Relaxed structures from a DFT study of one Sb atom on free-standing pristine monolayer 1H-MoS2

They can include metastable forms and reference structures, such as a clean host or a free molecule. Learned potentials proposed many of the starting structures, and made any amorphous part.

A slab (Mo27S54Sb, net moment 1 μB), relaxed in r2SCAN+rVV10:
82
Lattice="14.2758 8.2421 0 -14.2758 8.2421 0 0 0 17" pbc="T T F"
S 9.502 9.154 5.747
S -6.348 3.665 5.764
S -3.177 3.678 5.751
S 0.003 3.675 5.755
S 3.173 3.665 5.765
S 6.346 3.665 5.767
S -11.106 6.411 5.769
S -7.933 6.412 5.766
S -4.761 6.415 5.765
S -1.587 6.411 5.767
S 1.586 6.414 5.766
S 4.758 6.412 5.766
S 7.931 6.411 5.768
S -12.679 9.155 5.75
S -9.515 9.159 5.766
S -6.346 9.159 5.768
S -3.173 9.158 5.767
S -0.001 9.158 5.767
S 3.171 9.159 5.768
S 6.339 9.158 5.765
S 12.69 9.154 5.779
S -4.761 11.904 5.767
S -1.587 11.905 5.769
S 1.586 11.904 5.768
S 4.755 11.907 5.766
S -3.176 14.647 5.762
S 0.002 14.647 5.761
Mo 0.03 1.841 7.303
Mo -7.934 4.58 7.322
Mo -4.76 4.583 7.319
Mo -1.588 4.574 7.317
Mo 1.586 4.583 7.32
Mo 4.759 4.58 7.323
Mo 7.931 4.579 7.325
Mo -12.695 7.332 7.322
Mo -9.518 7.328 7.323
Mo -6.347 7.327 7.323
Mo -3.174 7.327 7.323
Mo 0 7.327 7.324
Mo 3.172 7.327 7.324
Mo 6.343 7.328 7.323
Mo 9.52 7.333 7.321
Mo -11.104 10.071 7.32
Mo -7.931 10.076 7.324
Mo -4.759 10.073 7.325
Mo -1.587 10.073 7.324
Mo 1.585 10.073 7.325
Mo 4.757 10.076 7.323
Mo 7.929 10.072 7.318
Mo 11.07 10.085 7.295
Mo -3.178 12.82 7.324
Mo 0.003 12.821 7.323
Mo 3.17 12.821 7.324
Mo -1.585 15.543 7.324
S -1.588 0.92 8.863
S 1.582 0.921 8.879
S -6.346 3.664 8.876
S -3.179 3.656 8.872
S 0.004 3.659 8.874
S 3.172 3.664 8.877
S 6.344 3.665 8.881
S -11.107 6.415 8.88
S -7.933 6.411 8.88
S -4.761 6.411 8.879
S -1.588 6.404 8.877
S 1.586 6.412 8.88
S 4.759 6.411 8.88
S 7.933 6.416 8.879
S -9.519 9.159 8.879
S -6.346 9.158 8.881
S -3.173 9.157 8.881
S -0.002 9.157 8.881
S 3.172 9.158 8.881
S 6.345 9.16 8.878
S 9.522 9.166 8.875
S -4.761 11.904 8.882
S -1.587 11.904 8.88
S 1.587 11.904 8.882
S 4.758 11.907 8.88
S -3.176 14.649 8.883
S 0.001 14.649 8.884
Sb 12.691 9.075 11.253

A slab (Mo27S54Sb, net moment 1 μB), relaxed in r2SCAN+rVV10:
82
Lattice="14.2758 8.2421 0 -14.2758 8.2421 0 0 0 17" pbc="T T F"
S -1.586 0.915 5.47
S 1.584 0.915 5.47
S -6.347 3.664 5.469
S -3.174 3.665 5.468
S -0.001 3.661 5.472
S 3.172 3.665 5.468
S 6.345 3.664 5.469
S -11.106 6.412 5.472
S -7.933 6.411 5.47
S -4.76 6.411 5.469
S -1.587 6.409 5.47
S 1.585 6.409 5.47
S 4.758 6.411 5.469
S 7.931 6.411 5.47
S 11.104 6.412 5.472
S -9.517 9.158 5.468
S -6.345 9.158 5.469
S -3.174 9.157 5.469
S -0.001 9.156 5.469
S 3.171 9.157 5.469
S 6.343 9.158 5.469
S 9.515 9.158 5.468
S -4.759 11.906 5.47
S -1.588 11.904 5.468
S 1.586 11.904 5.468
S 4.756 11.906 5.47
S -0.001 14.654 5.47
Mo -3.176 1.833 7.021
Mo -0.001 1.83 7.03
Mo 3.174 1.833 7.021
Mo -7.933 4.579 7.026
Mo -4.761 4.58 7.025
Mo -1.588 4.578 7.027
Mo 1.586 4.578 7.027
Mo 4.759 4.58 7.025
Mo 7.931 4.579 7.026
Mo -12.692 7.327 7.03
Mo -9.519 7.327 7.027
Mo -6.346 7.327 7.026
Mo -3.174 7.326 7.026
Mo -0.001 7.325 7.026
Mo 3.172 7.326 7.026
Mo 6.344 7.327 7.026
Mo 9.517 7.327 7.027
Mo 12.69 7.327 7.03
Mo -7.931 10.074 7.025
Mo -4.759 10.074 7.026
Mo -1.587 10.072 7.025
Mo 1.585 10.072 7.025
Mo 4.757 10.074 7.026
Mo 7.929 10.074 7.025
Mo -3.172 12.821 7.027
Mo -0.001 12.818 7.021
Mo 3.17 12.821 7.027
S -1.59 0.917 8.584
S 1.588 0.917 8.584
S -6.347 3.664 8.582
S -3.175 3.663 8.582
S -0.001 3.663 8.586
S 3.173 3.663 8.582
S 6.344 3.663 8.582
S -11.104 6.41 8.586
S -7.932 6.411 8.582
S -4.76 6.411 8.582
S -1.588 6.41 8.583
S 1.586 6.41 8.583
S 4.758 6.411 8.582
S 7.93 6.411 8.583
S 11.102 6.41 8.586
S -9.517 9.16 8.582
S -6.345 9.158 8.582
S -3.173 9.157 8.582
S -0.001 9.157 8.582
S 3.171 9.157 8.582
S 6.343 9.158 8.582
S 9.515 9.16 8.582
S -4.759 11.905 8.583
S -1.586 11.904 8.582
S 1.584 11.904 8.582
S 4.757 11.905 8.582
S -0.001 14.649 8.584
Sb -0.001 0 11.532

A slab (Mo27S54Sb, net moment 1 μB), relaxed in r2SCAN+rVV10:
82
Lattice="14.2758 8.2421 0 -14.2758 8.2421 0 0 0 17" pbc="T T F"
S -1.587 0.916 5.405
S 1.585 0.916 5.405
S -6.346 3.663 5.406
S -3.174 3.664 5.405
S -0.001 3.663 5.405
S 3.172 3.664 5.405
S 6.344 3.663 5.406
S -11.105 6.41 5.406
S -7.933 6.411 5.406
S -4.76 6.411 5.406
S -1.588 6.41 5.406
S 1.586 6.41 5.406
S 4.758 6.411 5.406
S 7.93 6.411 5.406
S 11.103 6.41 5.406
S -9.518 9.159 5.406
S -6.346 9.158 5.406
S -3.174 9.158 5.406
S -0.001 9.157 5.406
S 3.171 9.158 5.406
S 6.344 9.158 5.406
S 9.516 9.159 5.406
S -4.76 11.905 5.406
S -1.587 11.905 5.406
S 1.585 11.905 5.406
S 4.757 11.905 5.406
S -0.001 14.652 5.405
Mo -3.174 1.832 6.961
Mo -0.001 1.832 6.963
Mo 3.171 1.832 6.961
Mo -7.933 4.579 6.963
Mo -4.761 4.58 6.962
Mo -1.588 4.579 6.961
Mo 1.586 4.579 6.961
Mo 4.758 4.58 6.962
Mo 7.93 4.579 6.963
Mo -12.691 7.326 6.961
Mo -9.519 7.327 6.962
Mo -6.346 7.327 6.963
Mo -3.174 7.326 6.963
Mo -0.001 7.326 6.962
Mo 3.172 7.326 6.963
Mo 6.344 7.327 6.963
Mo 9.517 7.327 6.962
Mo 12.689 7.326 6.961
Mo -7.932 10.074 6.963
Mo -4.76 10.074 6.963
Mo -1.587 10.073 6.963
Mo 1.585 10.073 6.963
Mo 4.757 10.074 6.963
Mo 7.93 10.074 6.963
Mo -3.173 12.821 6.963
Mo -0.001 12.82 6.962
Mo 3.171 12.821 6.963
S -1.587 0.916 8.518
S 1.585 0.916 8.518
S -6.346 3.664 8.519
S -3.174 3.664 8.52
S -0.001 3.663 8.518
S 3.172 3.664 8.52
S 6.344 3.664 8.519
S -11.105 6.411 8.519
S -7.933 6.411 8.519
S -4.76 6.411 8.519
S -1.587 6.41 8.519
S 1.585 6.41 8.519
S 4.758 6.411 8.519
S 7.931 6.411 8.519
S 11.103 6.411 8.519
S -9.519 9.158 8.519
S -6.346 9.158 8.519
S -3.174 9.158 8.519
S -0.001 9.157 8.519
S 3.171 9.158 8.519
S 6.344 9.158 8.519
S 9.516 9.158 8.519
S -4.76 11.905 8.519
S -1.587 11.905 8.519
S 1.585 11.905 8.519
S 4.757 11.905 8.519
S -0.001 14.652 8.52
Sb 0.002 1.825 11.595

A slab (Mo27S54Sb, net moment 1 μB), relaxed in r2SCAN+rVV10:
82
Lattice="14.2758 8.2421 0 -14.2758 8.2421 0 0 0 17" pbc="T T F"
S -6.323 3.65 6.293
S 3.161 3.667 6.322
S 6.372 3.684 6.292
S -11.113 6.415 6.29
S -7.917 6.412 6.253
S -4.732 6.406 6.289
S 1.577 6.364 6.325
S 4.776 6.399 6.296
S -3.154 9.147 6.296
S -0.005 9.123 6.293
S 3.171 9.122 6.265
S 6.36 9.136 6.288
S -9.5 9.167 6.269
S -6.314 9.176 6.265
S -4.723 11.935 6.325
S -1.596 11.912 6.323
S 1.586 11.885 6.27
S 4.764 11.892 6.253
S 1.566 0.913 6.391
S -0.02 3.594 6.449
S -1.575 6.343 6.358
S 7.994 6.433 6.357
S 11.154 6.462 6.449
S -0.008 14.671 6.392
S -3.147 3.587 6.482
S 9.595 9.173 6.481
S -1.624 0.937 6.704
Mo -7.934 4.58 7.815
Mo -9.492 7.321 7.819
Mo -6.337 7.34 7.817
Mo 3.18 7.309 7.848
Mo 1.597 10.047 7.826
Mo -7.903 10.076 7.825
Mo -4.74 10.075 7.848
Mo 4.749 10.059 7.817
Mo 3.189 12.801 7.82
Mo -4.788 4.618 7.883
Mo 1.598 4.565 7.921
Mo 4.776 4.575 7.856
Mo -12.64 7.297 7.918
Mo -3.164 7.328 7.868
Mo 0.01 7.313 7.878
Mo 6.347 7.317 7.867
Mo -11.046 10.073 7.861
Mo -1.575 10.06 7.857
Mo 7.881 10.079 7.882
Mo -6.329 12.818 7.877
Mo -3.155 12.817 7.921
Mo 0.029 12.772 7.862
Mo -1.581 4.579 7.996
Mo 9.519 7.321 7.995
Mo 0.09 1.795 8.066
Mo -1.511 15.509 8.065
Mo 11.017 10.122 8.212
S -6.4 3.694 9.416
S 3.225 3.658 9.436
S -11.023 6.364 9.406
S -7.917 6.411 9.369
S 1.61 6.422 9.438
S 4.759 6.402 9.413
S -4.787 6.466 9.412
S -9.451 9.141 9.39
S 3.178 9.148 9.386
S -6.334 9.157 9.386
S -3.165 9.161 9.414
S 0.022 9.156 9.408
S 6.282 9.154 9.411
S -7.919 11.886 9.407
S -4.757 11.879 9.438
S -1.556 11.861 9.437
S 1.634 11.856 9.391
S 4.764 11.892 9.369
S -3.269 3.874 9.535
S 7.888 6.375 9.469
S -1.578 6.464 9.47
S -12.481 9.119 9.502
S 9.283 9.134 9.534
S 0.136 14.492 9.503
S 0.038 3.68 9.552
S -3.169 14.611 9.551
Sb -0.721 0.419 10.538
S 11.567 9.799 10.747

A slab (Mo27S54Sb, net moment 1 μB), relaxed in r2SCAN+rVV10:
82
Lattice="14.2758 8.2421 0 -14.2758 8.2421 0 0 0 17" pbc="T T F"
S -6.346 3.663 5.629
S -3.171 3.659 5.639
S 0.002 3.682 5.635
S 3.175 3.665 5.622
S -11.117 6.418 5.637
S -7.936 6.409 5.622
S -4.759 6.406 5.623
S -1.587 6.4 5.634
S 1.587 6.419 5.618
S 4.758 6.414 5.615
S 7.932 6.411 5.625
S -12.681 9.153 5.641
S -9.514 9.155 5.62
S -6.345 9.152 5.617
S -3.173 9.15 5.62
S -0.003 9.158 5.619
S 3.17 9.164 5.616
S 6.338 9.161 5.619
S 9.505 9.156 5.624
S -7.931 11.903 5.614
S -4.763 11.896 5.618
S -1.588 11.904 5.627
S 1.583 11.909 5.623
S 4.753 11.911 5.621
S -3.186 14.639 5.623
S -0.004 14.659 5.645
S -1.582 0.917 5.742
Mo 0.061 1.881 7.219
Mo -4.762 4.584 7.186
Mo -1.575 4.579 7.201
Mo 1.596 4.596 7.181
Mo 4.763 4.583 7.172
Mo -12.689 7.334 7.206
Mo -9.516 7.327 7.182
Mo -6.347 7.324 7.178
Mo -3.176 7.325 7.182
Mo 0.002 7.331 7.179
Mo 3.174 7.333 7.173
Mo 6.339 7.328 7.175
Mo 9.516 7.321 7.19
Mo -11.087 10.077 7.182
Mo -7.928 10.072 7.174
Mo -4.761 10.066 7.175
Mo -1.59 10.069 7.177
Mo 1.584 10.075 7.176
Mo 4.753 10.077 7.176
Mo 7.918 10.069 7.184
Mo 11.043 10.074 7.203
Mo -6.349 12.815 7.174
Mo -3.185 12.809 7.183
Mo 0.001 12.813 7.185
Mo 3.169 12.821 7.183
Mo 6.339 12.822 7.18
Mo -1.628 15.509 7.209
S 3.187 3.674 8.734
S 6.344 3.662 8.73
S -11.096 6.407 8.745
S -7.932 6.41 8.737
S -4.764 6.415 8.74
S -1.585 6.421 8.742
S 1.594 6.426 8.735
S 4.757 6.412 8.73
S 7.918 6.403 8.733
S -9.504 9.159 8.737
S -6.346 9.155 8.732
S -3.175 9.156 8.735
S -0.001 9.16 8.734
S 3.17 9.161 8.732
S 6.33 9.156 8.735
S -4.771 11.892 8.734
S -1.591 11.893 8.737
S 1.587 11.899 8.74
S 4.755 11.905 8.737
S 7.921 11.907 8.738
S -3.185 3.675 8.755
S 0.03 3.711 8.771
S 9.481 9.143 8.76
S -12.642 9.168 8.769
S -3.21 14.618 8.766
S 0 14.628 8.758
Sb -1.534 0.923 9.168
S -1.573 0.923 11.386

A slab (Mo27S54Sb, net moment 1 μB), relaxed in r2SCAN+rVV10:
82
Lattice="14.2758 8.2421 0 -14.2758 8.2421 0 0 0 17" pbc="T T F"
S -1.587 1.464 6.645
S 6.236 3.636 6.93
S -6.306 3.688 6.935
S 3.132 3.689 6.935
S -3.2 3.858 6.927
S 0.026 3.858 6.927
S -11.042 6.377 6.933
S -7.934 6.401 6.934
S 4.76 6.401 6.934
S 7.868 6.376 6.933
S -4.776 6.494 6.933
S -1.587 6.528 6.934
S 1.601 6.494 6.933
S -6.442 9.122 6.927
S 3.268 9.122 6.927
S -9.573 9.152 6.942
S -3.195 9.215 6.944
S 0.021 9.216 6.944
S 6.399 9.152 6.943
S -5.012 11.765 6.857
S 1.838 11.765 6.857
S 4.865 11.878 6.929
S -3.377 14.463 6.927
S 0.203 14.463 6.927
S 1.56 0.926 6.966
S 9.542 9.168 6.966
S -1.587 12.007 7
Mo 3.134 1.857 8.5
Mo -3.2 2.077 8.5
Mo 0.026 2.077 8.5
Mo 7.801 4.52 8.499
Mo -7.881 4.577 8.499
Mo 4.707 4.577 8.499
Mo -4.776 4.689 8.499
Mo -1.587 4.728 8.499
Mo 1.601 4.69 8.499
Mo -12.586 7.298 8.5
Mo -9.51 7.31 8.499
Mo -6.386 7.334 8.498
Mo 3.212 7.334 8.499
Mo 6.335 7.31 8.499
Mo 9.411 7.298 8.5
Mo -3.188 7.405 8.498
Mo 0.014 7.405 8.498
Sb 12.689 8.229 8.5
Mo -4.885 10.026 8.498
Mo 1.711 10.027 8.498
Mo -8.005 10.056 8.499
Mo -1.588 10.105 8.498
Mo 4.83 10.056 8.499
Mo 7.968 10.099 8.5
Mo -3.584 12.58 8.499
Mo 0.409 12.581 8.499
Mo 3.3 12.763 8.499
Mo -1.588 14.003 8.499
S 1.56 0.926 10.034
S 9.542 9.168 10.033
S -1.587 12.006 9.997
S 6.236 3.635 10.069
S -6.306 3.689 10.063
S 3.132 3.689 10.063
S -3.2 3.859 10.072
S 0.026 3.859 10.072
S -11.042 6.376 10.065
S -7.933 6.401 10.064
S 4.759 6.401 10.064
S 7.867 6.376 10.066
S -4.776 6.495 10.064
S -1.587 6.53 10.063
S 1.601 6.495 10.064
S -6.442 9.122 10.07
S 3.268 9.122 10.07
S -9.572 9.151 10.056
S -3.195 9.216 10.052
S 0.021 9.216 10.052
S 6.398 9.152 10.056
S -5.012 11.764 10.14
S 1.837 11.765 10.14
S 4.865 11.878 10.068
S -3.377 14.462 10.072
S 0.202 14.463 10.072
S -1.587 1.465 10.355

A slab (Mo27S54Sb, net moment 1 μB), relaxed in r2SCAN+rVV10:
82
Lattice="14.2758 8.2421 0 -14.2758 8.2421 0 0 0 17" pbc="T T F"
S 1.141 0.858 6.013
Sb 12.691 9.147 7.255
S 3.131 3.675 7.838
S 6.308 3.664 7.836
S -7.969 6.411 7.848
S 4.722 6.417 7.838
S 7.896 6.41 7.831
S 11.07 6.391 7.823
S -9.551 9.155 7.836
S -6.378 9.157 7.842
S 3.137 9.158 7.849
S 6.313 9.16 7.838
S 9.504 9.167 7.839
S -4.795 11.9 7.839
S 4.727 11.902 7.847
S 7.899 11.912 7.847
S -0.012 14.611 7.837
S -3.203 3.686 7.853
S -0.054 3.694 7.851
S -4.795 6.418 7.852
S -1.625 6.426 7.86
S 1.546 6.416 7.855
S -3.208 9.159 7.853
S -0.034 9.158 7.857
S -1.619 11.892 7.851
S 1.556 11.895 7.856
S 3.138 14.642 7.852
S 1.493 0.907 7.952
Mo -3.212 1.861 9.416
Mo -0.085 1.889 9.421
Mo 3.161 1.852 9.393
Mo -4.798 4.59 9.411
Mo -1.623 4.597 9.417
Mo 1.549 4.585 9.412
Mo 4.721 4.584 9.392
Mo 7.895 4.579 9.391
Mo -9.558 7.327 9.403
Mo -6.383 7.331 9.404
Mo -3.214 7.335 9.414
Mo -0.036 7.333 9.416
Mo 3.142 7.328 9.404
Mo 6.314 7.327 9.391
Mo 9.493 7.323 9.379
Mo -7.968 10.072 9.393
Mo -4.798 10.076 9.402
Mo -1.623 10.071 9.413
Mo 1.555 10.069 9.413
Mo 4.728 10.07 9.401
Mo 7.899 10.074 9.396
Mo -3.211 12.811 9.399
Mo -0.037 12.804 9.413
Mo 3.146 12.815 9.41
Mo 6.31 12.82 9.404
Mo -1.608 15.542 9.37
Mo 1.547 15.511 9.423
S 1.54 0.915 10.931
S 6.308 3.666 10.946
S 7.906 6.414 10.941
S 11.066 6.411 10.938
S 12.638 9.141 10.914
S -3.217 3.674 10.978
S -0.043 3.696 10.987
S 3.144 3.668 10.959
S -7.969 6.412 10.958
S -4.803 6.419 10.969
S -1.628 6.427 10.975
S 1.558 6.417 10.967
S 4.733 6.411 10.952
S -9.551 9.162 10.956
S -6.387 9.164 10.957
S -3.217 9.165 10.968
S -0.034 9.162 10.973
S 3.147 9.155 10.964
S 6.318 9.154 10.952
S 9.484 9.153 10.953
S -4.801 11.909 10.956
S -1.631 11.902 10.966
S 1.556 11.899 10.969
S 4.731 11.897 10.962
S 7.894 11.901 10.958
S -0.046 14.638 10.966
S 3.15 14.639 10.976

A slab (Mo27S54Sb, net moment 1 μB), relaxed in r2SCAN+rVV10:
82
Lattice="14.2758 8.2421 0 -14.2758 8.2421 0 0 0 17" pbc="T T F"
S 0.703 15.489 6.381
Sb -1.546 0.966 6.754
S -0.73 14.18 6.887
S 1.732 1.192 7.349
S 10.849 6.371 7.335
S -10.966 6.468 7.317
S 1.576 11.88 7.305
S -6.359 3.694 7.422
S -3.185 3.707 7.4
S 0.008 3.777 7.394
S -7.898 6.453 7.432
S -0.043 9.149 7.432
S 3.159 9.163 7.419
S 6.316 9.175 7.435
S 9.463 9.178 7.398
S -1.737 11.753 7.37
S 4.771 11.922 7.377
S 6.317 3.699 7.5
S 3.202 3.766 7.476
S -4.775 6.44 7.46
S 4.733 6.446 7.48
S 7.837 6.417 7.46
S -1.613 6.454 7.453
S 1.573 6.455 7.459
S -3.234 9.141 7.472
S -9.471 9.236 7.456
S -6.363 9.183 7.488
S -4.852 11.884 7.457
Mo 12.547 7.278 8.741
Mo -12.603 7.48 8.724
Mo -0.078 12.76 8.786
Mo -3.199 1.856 8.92
Mo 0.029 1.895 8.869
Mo 1.563 10.105 8.94
Mo -3.241 12.814 8.95
Mo 3.138 12.869 8.859
Mo 3.217 1.923 9.014
Mo -7.95 4.612 8.969
Mo -4.775 4.596 8.988
Mo -1.598 4.605 8.973
Mo 1.578 4.634 9.015
Mo 7.893 4.606 9.043
Mo -6.353 7.345 9.029
Mo -3.197 7.333 9.03
Mo 9.443 7.346 8.968
Mo -9.496 7.369 8.97
Mo -0.019 7.352 9.013
Mo 3.147 7.371 9.02
Mo 6.304 7.372 9.028
Mo -4.789 10.081 9.044
Mo -1.633 10.053 9.004
Mo 4.729 10.114 8.968
Mo 7.902 10.106 8.977
Mo 4.749 4.639 9.061
Mo -7.933 10.109 9.054
S 0.006 14.714 10.136
S 12.697 9.101 10.323
S 1.568 0.918 10.436
S 11.095 6.445 10.449
S -11.186 6.465 10.406
S 1.529 11.989 10.416
S -3.176 3.646 10.517
S -6.374 3.688 10.534
S -0.027 3.657 10.512
S 0 9.203 10.545
S 3.137 9.235 10.536
S 9.516 9.196 10.513
S -1.586 11.954 10.476
S 4.681 11.976 10.48
S 3.15 3.718 10.6
S 6.33 3.7 10.619
S -7.964 6.419 10.554
S -4.776 6.399 10.58
S -1.597 6.409 10.566
S 1.561 6.454 10.581
S 4.728 6.481 10.603
S 7.904 6.461 10.58
S -9.529 9.168 10.581
S -6.359 9.165 10.609
S -3.19 9.163 10.595
S 6.312 9.229 10.551
S -4.766 11.936 10.576

A slab (Mo27S54Sb, net moment 1 μB), relaxed in r2SCAN+rVV10:
82
Lattice="14.2758 8.2421 0 -14.2758 8.2421 0 0 0 17" pbc="T T F"
S 12.696 7.865 6.253
Sb -1.592 1.915 6.462
S 9.482 9.183 7.449
S 1.619 0.94 7.45
S -3.245 3.864 7.498
S 0.069 3.861 7.496
S -11.053 6.392 7.531
S 7.879 6.392 7.53
S -3.309 14.464 7.466
S 0.136 14.462 7.467
S -6.368 3.712 7.563
S 3.194 3.711 7.563
S 6.337 3.669 7.586
S -7.922 6.431 7.592
S 4.747 6.431 7.592
S -4.778 6.477 7.609
S -1.587 6.503 7.593
S 1.603 6.477 7.609
S -9.497 9.173 7.562
S -6.352 9.169 7.613
S -3.181 9.17 7.63
S 0.007 9.17 7.63
S 3.177 9.169 7.613
S 6.322 9.173 7.561
S -1.587 11.843 7.584
S -4.794 11.854 7.588
S 1.62 11.854 7.589
S 4.764 11.911 7.587
Mo -1.586 15.469 8.789
Mo -3.187 1.928 8.935
Mo 0.012 1.927 8.936
Mo -12.687 7.331 9.006
Mo 9.512 7.332 9.005
Mo 3.165 1.85 9.079
Mo -7.938 4.597 9.143
Mo -4.788 4.63 9.138
Mo -1.588 4.637 9.082
Mo 1.613 4.629 9.138
Mo 4.763 4.597 9.142
Mo 7.923 4.586 9.132
Mo -9.524 7.342 9.122
Mo 6.35 7.342 9.122
Mo 7.936 10.092 9.079
Mo -3.193 12.776 9.117
Mo 0.019 12.775 9.119
Mo 3.178 12.828 9.133
Mo -6.362 7.35 9.173
Mo -3.182 7.351 9.18
Mo 0.008 7.351 9.18
Mo 3.188 7.35 9.173
Mo -7.943 10.089 9.151
Mo -4.777 10.074 9.182
Mo -1.587 10.071 9.185
Mo 1.602 10.074 9.183
Mo 4.768 10.089 9.151
S 12.688 9.114 10.297
S 11.155 6.471 10.519
S -0.054 14.713 10.52
S 1.516 0.934 10.552
S -3.162 3.649 10.609
S -0.013 3.648 10.609
S -11.155 6.454 10.643
S 7.981 6.454 10.642
S 9.585 9.176 10.551
S 3.169 3.652 10.677
S 6.343 3.685 10.703
S -7.964 6.424 10.707
S -4.777 6.422 10.73
S -1.587 6.4 10.709
S 1.602 6.421 10.73
S 4.789 6.424 10.707
S -9.562 9.175 10.675
S -6.377 9.176 10.734
S -3.182 9.169 10.747
S 0.007 9.169 10.747
S 3.203 9.175 10.734
S 6.388 9.174 10.674
S -4.77 11.931 10.711
S -1.588 11.931 10.707
S 1.596 11.93 10.712
S 4.759 11.926 10.704
S 7.932 11.894 10.677
